Relaxed structures: Pbam Ru5Si3(010) on R-3c InF3(01-12)

3 cells of Ru5Si3(010) on 2 of InF3(01-12), with [100] along [2-1-10]; the film is strained by −2.9% and −4.6% in the plane and +4.7% along its normal. The learned potential PET-MAD placed the film on the substrate, for up to three pairs of terminations. DFT then relaxed up to 6 Å on each side of the interface, with the rest of the substrate held and the rest of the film rigid, and the same atoms of each slab alone.

The interface (60 F, 20 In, 45 Ru and 27 Si atoms), relaxed in r2SCAN+rVV10:
152
Lattice="5.0827 0 0 0 11.4923 0 0 0 48" pbc="T T F"
F 1.65 5.462 7.238
F 1.65 11.208 7.238
F 3.549 3.515 8.409
F 3.549 9.261 8.409
F 4.266 0.676 8.498
F 4.266 6.422 8.498
In 2.543 5.303 8.962
In 2.543 11.05 8.962
In 5.052 2.406 9.209
In 5.052 8.152 9.209
F 1.706 1.412 9.617
F 1.706 7.158 9.617
F 0.923 4.131 9.688
F 0.923 9.877 9.688
F 3.249 5.039 10.929
F 3.249 10.785 10.929
F 4.193 2.148 11.053
F 4.193 7.894 11.053
F 0.872 0.093 12.287
F 1.653 2.967 12.292
F 0.872 5.84 12.287
F 1.653 8.713 12.292
In 0 1.875 12.892
In 2.541 4.748 12.892
In 0 7.622 12.892
In 2.541 10.495 12.892
F 3.409 0.795 13.492
F 4.215 3.668 13.492
F 3.409 6.541 13.492
F 4.215 9.414 13.492
F 0.805 1.563 14.785
F 1.736 4.436 14.785
F 0.805 7.309 14.785
F 1.736 10.182 14.785
F 3.409 2.33 16.077
F 4.215 5.204 16.077
F 3.409 8.077 16.077
F 4.215 10.95 16.077
In 0 1.25 16.677
In 2.541 4.123 16.677
In 0 6.996 16.677
In 2.541 9.87 16.677
F 1.673 0.17 17.277
F 0.868 3.043 17.277
F 1.673 5.916 17.277
F 0.868 8.789 17.277
F 4.277 0.938 18.569
F 3.347 3.811 18.569
F 4.277 6.684 18.569
F 3.347 9.557 18.569
F 1.673 1.705 19.861
F 0.868 4.579 19.861
F 1.673 7.452 19.861
F 0.868 10.325 19.861
In 2.538 3.502 20.388
In 2.538 9.256 20.392
In 0.032 6.365 20.519
In 0.051 0.605 20.58
F 3.41 5.287 20.943
F 3.404 11.039 20.976
F 4.123 2.349 21.133
F 4.159 8.139 21.088
F 1.653 3.112 22.224
F 1.655 8.86 22.227
F 1.019 5.998 22.354
F 0.915 0.267 22.499
F 4.383 4.021 23.182
F 3.839 6.639 23.25
F 4.326 9.793 23.314
F 3.754 0.873 23.45
In 2.929 2.691 23.743
In 2.917 8.366 23.739
In 0.233 5.544 24.314
In 0.145 11.273 24.586
F 2.02 4.302 24.749
F 1.75 7.042 24.841
F 1.715 1.49 24.937
F 1.941 9.829 24.866
F 4.486 2.63 25.269
F 4.487 8.248 25.269
Si 4.494 1.958 26.838
Si 4.547 8.957 26.822
Ru 2.065 5.47 26.981
Si 4.673 5.469 26.978
Ru 2.057 1.524 27.121
Ru 2.084 9.426 27.102
Ru 4.83 11.208 27.351
Si 2.873 3.536 28.108
Si 2.893 7.404 28.096
Ru 0.438 3.517 28.209
Ru 0.464 7.41 28.233
Si 2.546 11.212 28.459
Ru 3.737 5.466 29.23
Ru 3.771 1.597 29.283
Ru 3.78 9.33 29.275
Ru 1.135 1.362 29.626
Ru 1.139 9.573 29.617
Ru 1.143 5.455 29.791
Si 0.021 3.498 30.6
Si 0.022 7.42 30.611
Ru 2.631 3.481 30.686
Ru 2.621 7.447 30.674
Si 0.04 11.21 30.845
Ru 2.802 11.207 30.981
Si 1.872 1.648 31.989
Ru 4.409 1.696 32.025
Si 1.938 5.463 32.016
Ru 4.386 5.462 31.969
Ru 4.408 9.228 32.022
Si 1.87 9.273 31.988
Ru 1.063 3.545 33.096
Ru 1.063 7.376 33.096
Ru 1.063 11.207 33.096
Si 3.771 3.548 33.417
Si 3.771 7.379 33.417
Si 3.771 11.21 33.417
Ru 2.656 1.631 34.292
Ru 2.656 5.462 34.292
Ru 2.656 9.292 34.292
Ru 0.116 1.629 34.776
Ru 0.116 5.46 34.776
Ru 0.116 9.291 34.776
Si 1.232 3.546 35.65
Si 1.232 7.376 35.65
Si 1.232 11.207 35.65
Ru 3.604 3.545 35.965
Ru 3.604 7.375 35.965
Ru 3.604 11.206 35.965
Ru 1.882 1.631 37.097
Si 4.442 1.63 37.057
Ru 1.882 5.462 37.097
Si 4.442 5.461 37.057
Ru 1.882 9.292 37.097
Si 4.442 9.292 37.057
Ru 0.202 3.546 38.194
Ru 0.202 7.377 38.194
Ru 0.202 11.207 38.194
Si 2.634 3.547 38.392
Si 2.634 7.378 38.392
Si 2.634 11.209 38.392
Ru 3.712 1.633 39.352
Ru 3.712 5.463 39.352
Ru 3.712 9.294 39.352
Ru 1.173 1.629 39.868
Ru 1.173 5.46 39.868
Ru 1.173 9.291 39.868
Si 4.841 3.546 40.611
Si 4.841 7.377 40.611
Si 4.841 11.208 40.611
Ru 2.443 3.546 40.815
Ru 2.443 7.377 40.815
Ru 2.443 11.207 40.815

The strained slab of Pbam Ru5Si3(010) alone (45 Ru and 27 Si atoms), relaxed in r2SCAN+rVV10:
72
Lattice="5.0827 0 0 0 11.4923 0 0 0 28" pbc="T T F"
Si 4.435 1.582 7.062
Si 4.435 5.415 7.062
Si 4.436 9.245 7.062
Ru 2.002 1.584 7.225
Ru 2.002 5.413 7.225
Ru 2.002 9.244 7.225
Ru 0.194 3.498 8.06
Ru 0.197 7.329 8.061
Ru 0.197 11.16 8.062
Si 2.567 3.498 8.541
Si 2.569 7.329 8.54
Si 2.57 11.16 8.539
Ru 3.722 1.583 9.397
Ru 3.721 5.414 9.397
Ru 3.722 9.245 9.396
Ru 1.158 1.584 9.841
Ru 1.158 5.414 9.841
Ru 1.158 9.245 9.841
Si 0.033 3.499 10.667
Si 0.032 7.33 10.667
Si 0.032 11.16 10.667
Ru 2.748 3.498 11.017
Ru 2.747 7.329 11.017
Ru 2.747 11.16 11.017
Si 1.932 1.582 12.148
Ru 4.471 1.584 12.146
Si 1.932 5.413 12.148
Ru 4.471 5.415 12.146
Si 1.932 9.244 12.148
Ru 4.471 9.245 12.146
Ru 1.113 3.498 13.243
Ru 1.113 7.328 13.243
Ru 1.113 11.159 13.243
Si 3.82 3.501 13.564
Si 3.82 7.331 13.564
Si 3.82 11.162 13.564
Ru 2.706 1.583 14.438
Ru 2.706 5.414 14.438
Ru 2.706 9.245 14.438
Ru 0.165 1.581 14.923
Ru 0.165 5.412 14.923
Ru 0.165 9.243 14.923
Si 1.281 3.498 15.797
Si 1.281 7.329 15.797
Si 1.281 11.159 15.797
Ru 3.653 3.497 16.112
Ru 3.653 7.328 16.112
Ru 3.653 11.158 16.112
Ru 1.931 1.583 17.243
Si 4.491 1.583 17.204
Ru 1.931 5.414 17.243
Si 4.491 5.413 17.204
Ru 1.931 9.244 17.243
Si 4.491 9.244 17.204
Ru 0.251 3.498 18.34
Ru 0.251 7.329 18.34
Ru 0.251 11.16 18.34
Si 2.683 3.499 18.538
Si 2.683 7.33 18.538
Si 2.683 11.161 18.538
Ru 3.762 1.585 19.499
Ru 3.762 5.415 19.499
Ru 3.762 9.246 19.499
Ru 1.223 1.582 20.015
Ru 1.223 5.412 20.015
Ru 1.223 9.243 20.015
Si 4.89 3.499 20.758
Si 4.89 7.33 20.758
Si 4.89 11.16 20.758
Ru 2.493 3.498 20.962
Ru 2.493 7.329 20.962
Ru 2.493 11.16 20.962

The interface (60 F, 20 In, 45 Ru and 27 Si atoms), relaxed in r2SCAN+rVV10:
152
Lattice="5.0827 0 0 0 11.4923 0 0 0 48" pbc="T T F"
F 1.65 5.462 7.237
F 1.65 11.208 7.237
F 3.549 3.515 8.408
F 3.549 9.261 8.408
F 4.266 0.676 8.497
F 4.266 6.422 8.497
In 2.543 5.303 8.96
In 2.543 11.05 8.96
In 5.052 2.406 9.208
In 5.052 8.152 9.208
F 1.706 1.412 9.616
F 1.706 7.158 9.616
F 0.923 4.131 9.687
F 0.923 9.877 9.687
F 3.249 5.039 10.928
F 3.249 10.785 10.928
F 4.193 2.148 11.052
F 4.193 7.894 11.052
F 0.872 0.093 12.286
F 1.653 2.967 12.29
F 0.872 5.84 12.286
F 1.653 8.713 12.29
In 0 1.875 12.891
In 2.541 4.748 12.891
In 0 7.622 12.891
In 2.541 10.495 12.891
F 3.409 0.795 13.491
F 4.215 3.668 13.491
F 3.409 6.541 13.491
F 4.215 9.414 13.491
F 0.805 1.563 14.783
F 1.736 4.436 14.783
F 0.805 7.309 14.783
F 1.736 10.182 14.783
F 3.409 2.33 16.076
F 4.215 5.204 16.076
F 3.409 8.077 16.076
F 4.215 10.95 16.076
In 0 1.25 16.676
In 2.541 4.123 16.676
In 0 6.996 16.676
In 2.541 9.87 16.676
F 1.673 0.17 17.275
F 0.868 3.043 17.275
F 1.673 5.916 17.275
F 0.868 8.789 17.275
F 4.277 0.938 18.568
F 3.347 3.811 18.568
F 4.277 6.684 18.568
F 3.347 9.557 18.568
F 1.673 1.705 19.86
F 0.868 4.579 19.86
F 1.673 7.452 19.86
F 0.868 10.325 19.86
In 2.539 3.509 20.389
In 2.541 9.245 20.383
In 0.034 0.617 20.531
In 0.042 6.357 20.569
F 3.397 5.292 20.965
F 3.422 11.013 20.99
F 4.123 2.359 21.134
F 4.107 8.094 21.169
F 1.655 3.133 22.208
F 1.649 8.906 22.204
F 0.907 0.346 22.438
F 0.838 6.104 22.485
F 4.411 4.004 23.311
F 4.465 9.698 23.363
F 3.631 0.854 23.48
F 3.607 6.563 23.495
In 2.898 8.439 23.736
In 2.899 2.716 23.759
In 0.174 11.348 24.437
In 0.076 5.553 24.597
F 2.037 10.065 24.729
F 1.966 4.329 24.77
F 1.432 7.393 24.844
F 1.564 1.709 25.006
F 4.216 2.693 25.468
F 4.104 8.206 25.493
Ru 1.567 3.421 26.833
Ru 1.679 11.269 26.814
Ru 1.446 7.539 26.976
Si 3.923 3.417 27.077
Si 3.857 7.515 27.098
Si 4.073 11.243 27.204
Ru 0.095 5.452 27.378
Ru 0.333 1.586 28.031
Ru 0.335 9.426 28.038
Ru 2.663 5.493 28.294
Ru 2.843 1.628 28.444
Ru 2.855 9.357 28.444
Si 1.798 3.608 29.362
Ru 4.513 7.325 29.427
Si 1.782 11.239 29.45
Ru 4.452 3.653 29.454
Si 1.893 7.368 29.479
Ru 4.461 11.249 29.687
Si 3.602 5.498 30.628
Ru 1.052 1.731 30.667
Si 3.64 1.726 30.715
Ru 1.053 9.263 30.68
Si 3.664 9.255 30.699
Ru 1.039 5.478 30.785
Ru 2.825 3.606 31.781
Ru 2.841 7.383 31.779
Ru 2.771 11.233 31.795
Si 0.418 11.24 32.15
Si 0.464 3.567 32.228
Si 0.474 7.405 32.224
Ru 4.398 1.659 33.002
Ru 4.398 5.49 33.002
Ru 4.398 9.321 33.002
Ru 1.858 1.657 33.486
Ru 1.858 5.488 33.486
Ru 1.858 9.319 33.486
Si 2.974 3.574 34.36
Si 2.974 7.405 34.36
Si 2.974 11.235 34.36
Ru 0.267 3.573 34.681
Ru 0.267 7.404 34.681
Ru 0.267 11.235 34.681
Si 1.093 1.659 35.776
Ru 3.633 1.659 35.798
Si 1.093 5.489 35.776
Ru 3.633 5.49 35.798
Si 1.093 9.32 35.776
Ru 3.633 9.321 35.798
Ru 1.902 3.575 36.903
Ru 1.902 7.405 36.903
Ru 1.902 11.236 36.903
Si 4.261 3.575 37.273
Si 4.261 7.406 37.273
Si 4.261 11.236 37.273
Ru 0.333 1.66 38.083
Ru 0.333 5.491 38.083
Ru 0.333 9.322 38.083
Ru 2.893 1.659 38.531
Ru 2.893 5.49 38.531
Ru 2.893 9.321 38.531
Si 1.721 3.575 39.399
Si 1.721 7.405 39.399
Si 1.721 11.236 39.399
Ru 4.416 3.576 39.856
Ru 4.416 7.407 39.856
Ru 4.416 11.238 39.856
Ru 1.186 1.662 40.723
Ru 1.186 5.492 40.723
Ru 1.186 9.323 40.723
Si 3.606 1.662 40.885
Si 3.606 5.493 40.885
Si 3.606 9.324 40.885

The strained slab of Pbam Ru5Si3(010) alone (45 Ru and 27 Si atoms), relaxed in r2SCAN+rVV10:
72
Lattice="5.0827 0 0 0 11.4923 0 0 0 28" pbc="T T F"
Ru 1.587 3.492 7.054
Ru 1.586 7.323 7.055
Ru 1.586 11.153 7.055
Si 4.008 3.492 7.2
Si 4.008 7.322 7.2
Si 4.008 11.154 7.2
Ru 0.301 1.577 7.987
Ru 0.301 5.407 7.987
Ru 0.301 9.238 7.987
Ru 2.868 1.577 8.473
Ru 2.868 5.407 8.473
Ru 2.868 9.238 8.473
Si 1.871 3.492 9.499
Si 1.872 7.323 9.499
Si 1.872 11.153 9.499
Ru 4.495 3.492 9.646
Ru 4.495 7.322 9.645
Ru 4.495 11.153 9.645
Ru 1.059 1.576 10.735
Ru 1.059 5.407 10.735
Ru 1.059 9.238 10.735
Si 3.631 1.576 10.78
Si 3.631 5.407 10.78
Si 3.631 9.238 10.78
Ru 2.802 3.492 11.87
Ru 2.803 7.322 11.87
Ru 2.803 11.153 11.87
Si 0.449 3.492 12.267
Si 0.45 7.323 12.267
Si 0.45 11.154 12.267
Ru 4.395 1.577 13.074
Ru 4.395 5.408 13.074
Ru 4.395 9.239 13.074
Ru 1.854 1.575 13.559
Ru 1.854 5.406 13.559
Ru 1.854 9.237 13.559
Si 2.97 3.492 14.433
Si 2.97 7.323 14.433
Si 2.97 11.153 14.433
Ru 0.264 3.491 14.753
Ru 0.264 7.322 14.753
Ru 0.264 11.153 14.753
Si 1.09 1.577 15.849
Si 1.09 5.407 15.849
Si 1.09 9.238 15.849
Ru 3.629 1.577 15.87
Ru 3.629 5.408 15.87
Ru 3.629 9.239 15.87
Ru 1.899 3.493 16.976
Ru 1.899 7.323 16.976
Ru 1.899 11.154 16.976
Si 4.258 3.493 17.346
Si 4.258 7.324 17.346
Si 4.258 11.155 17.346
Ru 0.329 1.578 18.156
Ru 0.329 5.409 18.156
Ru 0.329 9.24 18.156
Ru 2.89 1.577 18.604
Ru 2.89 5.408 18.604
Ru 2.89 9.239 18.604
Si 1.717 3.493 19.472
Si 1.717 7.324 19.472
Si 1.717 11.154 19.472
Ru 4.412 3.494 19.929
Ru 4.412 7.325 19.929
Ru 4.412 11.156 19.929
Ru 1.183 1.58 20.796
Ru 1.183 5.411 20.796
Ru 1.183 9.241 20.796
Si 3.603 1.58 20.958
Si 3.603 5.411 20.958
Si 3.603 9.242 20.958

The interface (60 F, 20 In, 45 Ru and 27 Si atoms), relaxed in r2SCAN+rVV10:
152
Lattice="5.0827 0 0 0 11.4923 0 0 0 48" pbc="T T F"
F 1.65 5.462 7.13
F 1.65 11.208 7.13
F 3.549 3.515 8.302
F 3.549 9.261 8.302
F 4.266 0.676 8.391
F 4.266 6.422 8.391
In 2.543 5.303 8.854
In 2.543 11.05 8.854
In 5.052 2.406 9.102
In 5.052 8.152 9.102
F 1.706 1.412 9.509
F 1.706 7.158 9.509
F 0.923 4.131 9.581
F 0.923 9.877 9.581
F 3.249 5.039 10.821
F 3.249 10.785 10.821
F 4.193 2.148 10.946
F 4.193 7.894 10.946
F 0.872 0.093 12.18
F 1.653 2.967 12.184
F 0.872 5.84 12.18
F 1.653 8.713 12.184
In 0 1.875 12.785
In 2.541 4.748 12.785
In 0 7.622 12.785
In 2.541 10.495 12.785
F 3.409 0.795 13.385
F 4.215 3.668 13.385
F 3.409 6.541 13.385
F 4.215 9.414 13.385
F 0.805 1.563 14.677
F 1.736 4.436 14.677
F 0.805 7.309 14.677
F 1.736 10.182 14.677
F 3.409 2.33 15.97
F 4.215 5.204 15.97
F 3.409 8.077 15.97
F 4.215 10.95 15.97
In 0 1.25 16.569
In 2.541 4.123 16.569
In 0 6.996 16.569
In 2.541 9.87 16.569
F 1.673 0.17 17.169
F 0.868 3.043 17.169
F 1.673 5.916 17.169
F 0.868 8.789 17.169
F 4.277 0.938 18.462
F 3.347 3.811 18.462
F 4.277 6.684 18.462
F 3.347 9.557 18.462
F 1.673 1.705 19.754
F 0.868 4.579 19.754
F 1.673 7.452 19.754
F 0.868 10.325 19.754
In 2.543 3.497 20.287
In 2.546 9.255 20.28
In 0.032 0.619 20.445
In 0.031 6.367 20.422
F 3.413 11.028 20.919
F 4.148 2.387 21.042
F 3.448 5.244 20.956
F 4.134 8.105 21.015
F 1.717 3.165 22.14
F 1.68 8.838 22.074
F 0.876 0.382 22.325
F 0.843 6.085 22.335
F 4.583 9.719 23.238
F 3.849 1.084 23.612
F 4.612 3.982 23.613
F 3.668 6.765 23.615
In 2.894 8.645 23.692
In 2.909 2.862 23.754
F 2.275 10.544 24.251
In 0.33 5.808 24.411
In 0.306 11.313 24.428
F 2.124 4.566 24.577
F 1.258 7.824 24.668
F 1.368 1.877 24.806
F 3.769 8.947 25.631
F 3.863 2.497 25.832
Ru 0.805 2.328 26.925
Ru 0.893 6.214 27.046
Si 3.482 9.936 27.043
Ru 0.898 10.177 27.027
Si 3.505 6.197 27.099
Si 3.054 2.407 27.319
Si 0.039 4.3 28.131
Si 0.002 0.491 28.19
Si 0.087 8.142 28.178
Ru 2.533 0.373 28.321
Ru 2.505 4.378 28.402
Ru 2.517 8.111 28.406
Ru 4.335 2.408 29.305
Ru 4.337 6.217 29.384
Ru 4.333 10.032 29.351
Si 1.97 2.378 29.815
Si 1.965 6.234 29.897
Si 1.969 10.014 29.856
Ru 0.799 0.479 30.558
Ru 0.781 4.285 30.595
Ru 0.763 8.131 30.626
Ru 3.365 0.48 31.053
Ru 3.358 4.298 31.059
Ru 3.35 8.132 31.057
Si 4.462 10.058 31.945
Si 4.451 2.384 31.968
Si 4.428 6.213 31.993
Ru 1.752 2.386 32.281
Ru 1.742 6.216 32.299
Ru 1.758 10.052 32.288
Ru 0.041 0.473 33.371
Si 2.582 0.471 33.368
Ru 0.041 4.303 33.371
Si 2.582 4.302 33.368
Ru 0.041 8.134 33.371
Si 2.582 8.133 33.368
Ru 3.401 2.38 34.491
Ru 3.401 6.211 34.491
Ru 3.401 10.041 34.491
Si 0.694 2.383 34.812
Si 0.694 6.214 34.812
Si 0.694 10.044 34.812
Ru 1.808 0.465 35.686
Ru 1.808 4.296 35.686
Ru 1.808 8.127 35.686
Ru 4.364 0.466 36.175
Ru 4.364 4.297 36.175
Ru 4.364 8.127 36.175
Si 3.176 2.381 36.943
Si 3.176 6.212 36.943
Si 3.176 10.042 36.943
Ru 0.833 2.379 37.439
Ru 0.833 6.21 37.439
Ru 0.833 10.041 37.439
Ru 2.662 0.466 38.419
Ru 2.662 4.297 38.419
Ru 2.662 8.127 38.419
Si 0.052 0.464 38.498
Si 0.052 4.295 38.498
Si 0.052 8.126 38.498
Si 1.779 2.384 39.779
Ru 4.23 2.381 39.808
Si 1.779 6.215 39.779
Ru 4.23 6.212 39.808
Si 1.779 10.045 39.779
Ru 4.23 10.043 39.808
Ru 0.777 0.468 40.776
Ru 0.777 4.299 40.776
Ru 0.777 8.13 40.776
Ru 3.251 0.463 40.989
Ru 3.251 4.294 40.989
Ru 3.251 8.125 40.989

The strained slab of Pbam Ru5Si3(010) alone (45 Ru and 27 Si atoms), relaxed in r2SCAN+rVV10:
72
Lattice="5.0827 0 0 0 11.4923 0 0 0 26.88" pbc="T T F"
Si 3.613 2.432 6.527
Si 3.614 6.262 6.526
Si 3.613 10.093 6.527
Ru 1.039 2.431 6.582
Ru 1.039 6.262 6.582
Ru 1.039 10.093 6.583
Si 0.125 0.516 7.595
Si 0.126 4.347 7.594
Si 0.126 8.177 7.594
Ru 2.674 0.516 7.753
Ru 2.674 4.347 7.753
Ru 2.674 8.177 7.752
Ru 4.407 2.432 8.816
Ru 4.408 6.262 8.816
Ru 4.407 10.092 8.816
Si 1.985 2.431 9.115
Si 1.987 6.262 9.117
Si 1.985 10.093 9.114
Ru 0.895 0.516 9.976
Ru 0.895 4.347 9.976
Ru 0.895 8.177 9.976
Ru 3.453 0.516 10.439
Ru 3.453 4.347 10.439
Ru 3.453 8.177 10.439
Si 4.502 2.432 11.399
Si 4.502 6.262 11.399
Si 4.502 10.093 11.399
Ru 1.834 2.431 11.638
Ru 1.834 6.262 11.639
Ru 1.835 10.093 11.638
Ru 0.122 0.517 12.745
Si 2.663 0.515 12.742
Ru 0.122 4.348 12.745
Si 2.663 4.346 12.742
Ru 0.122 8.179 12.745
Si 2.663 8.177 12.742
Ru 3.482 2.424 13.864
Ru 3.482 6.255 13.864
Ru 3.482 10.086 13.864
Si 0.775 2.427 14.185
Si 0.775 6.258 14.185
Si 0.775 10.089 14.185
Ru 1.889 0.51 15.06
Ru 1.889 4.34 15.06
Ru 1.889 8.171 15.06
Ru 4.446 0.51 15.549
Ru 4.446 4.341 15.549
Ru 4.446 8.172 15.549
Si 3.257 2.425 16.317
Si 3.257 6.256 16.317
Si 3.257 10.087 16.317
Ru 0.914 2.424 16.813
Ru 0.914 6.254 16.813
Ru 0.914 10.085 16.813
Ru 2.743 0.51 17.793
Ru 2.743 4.341 17.793
Ru 2.743 8.172 17.793
Si 0.133 0.509 17.871
Si 0.133 4.339 17.871
Si 0.133 8.17 17.871
Si 1.861 2.428 19.152
Ru 4.311 2.426 19.182
Si 1.861 6.259 19.152
Ru 4.311 6.256 19.182
Si 1.861 10.089 19.152
Ru 4.311 10.087 19.182
Ru 0.858 0.513 20.15
Ru 0.858 4.343 20.15
Ru 0.858 8.174 20.15
Ru 3.332 0.508 20.363
Ru 3.332 4.338 20.363
Ru 3.332 8.169 20.363
